Relaxed surfaces of TiMo3Nb4 (Im-3m)

Miller indices refer to the conventional cell with roughly a = 6.5 Å. A slab's termination, or an adsorbate's site, needn't be the most stable one. Unless it was free, the lattice is the bulk crystal's, which may come from another functional.

A (110) slab (6 Mo, 8 Nb and 2 Ti atoms), relaxed in r2SCAN with the first 8 atoms held:
16
Lattice="5.5904 0 0 -1.8635 5.2707 0 0 0 21.6269" pbc="T T F"
Ti 0 0 6.177
Nb 2.795 0 6.251
Nb -0.932 2.635 6.251
Mo 1.863 2.635 6.268
Nb 0.932 1.318 8.422
Mo 3.727 1.318 8.422
Mo 0 3.953 8.422
Nb 2.795 3.953 8.422
Mo 0 0 10.737
Nb 2.795 0 10.721
Nb -0.932 2.635 10.721
Ti 1.863 2.635 10.754
Nb 0.902 1.275 12.949
Mo 3.692 1.343 12.865
Mo 0.035 3.928 12.865
Nb 2.825 3.996 12.949

A (110) slab (6 Mo, 8 Nb and 2 Ti atoms), relaxed in r2SCAN with the first 8 atoms held:
16
Lattice="5.5904 0 0 -1.8635 5.2707 0 0 0 21.6269" pbc="T T F"
Nb 0.902 1.276 6.207
Nb 2.825 3.995 6.207
Mo 3.692 1.342 6.281
Mo 0.035 3.928 6.281
Mo 0 0 8.422
Nb 2.795 0 8.422
Nb -0.932 2.635 8.422
Ti 1.863 2.635 8.422
Nb 0.939 1.327 10.733
Mo 3.743 1.306 10.731
Nb 2.788 3.943 10.733
Mo -0.016 3.964 10.731
Nb 2.795 0 12.899
Nb -0.932 2.635 12.899
Mo 1.863 2.635 12.882
Ti 0 0 12.972

A (110) slab with CO added as an adsorbate (1 C, 6 Mo, 8 Nb, 1 O and 2 Ti atoms), relaxed in r2SCAN with the first 8 atoms held:
18
Lattice="5.5904 0 0 -1.8635 5.2707 0 0 0 21.6269" pbc="T T F"
Nb 0.902 1.276 6.207
Nb 2.825 3.995 6.207
Mo 3.692 1.342 6.281
Mo 0.035 3.928 6.281
Mo 0 0 8.422
Nb 2.795 0 8.422
Nb -0.932 2.635 8.422
Ti 1.863 2.635 8.422
Nb 0.945 1.304 10.738
Mo 3.738 1.309 10.703
Nb 2.812 3.946 10.738
Mo -0.001 3.954 10.734
Nb 2.861 0.042 12.937
Nb 4.641 2.56 12.936
Mo 1.915 2.6 12.988
Ti -1.778 5.211 13.031
C 0.647 3.495 14.21
O -0.429 4.257 14.379

A (110) slab with CO added as an adsorbate (1 C, 6 Mo, 8 Nb, 1 O and 2 Ti atoms), relaxed in r2SCAN with the first 8 atoms held:
18
Lattice="5.5904 0 0 -1.8635 5.2707 0 0 0 21.6269" pbc="T T F"
Nb 0.902 1.276 6.207
Nb 2.825 3.995 6.207
Mo 3.692 1.342 6.281
Mo 0.035 3.928 6.281
Mo 0 0 8.422
Nb 2.795 0 8.422
Nb -0.932 2.635 8.422
Ti 1.863 2.635 8.422
Nb 0.936 1.313 10.729
Mo 3.742 1.309 10.744
Nb 2.804 3.953 10.703
Mo -0.004 3.944 10.758
Mo 1.896 2.599 12.943
Nb 4.649 2.568 12.913
Nb 0.943 5.209 12.984
Ti 3.709 5.22 13.027
C 1.502 0.901 14.226
O 0.369 1.549 14.42
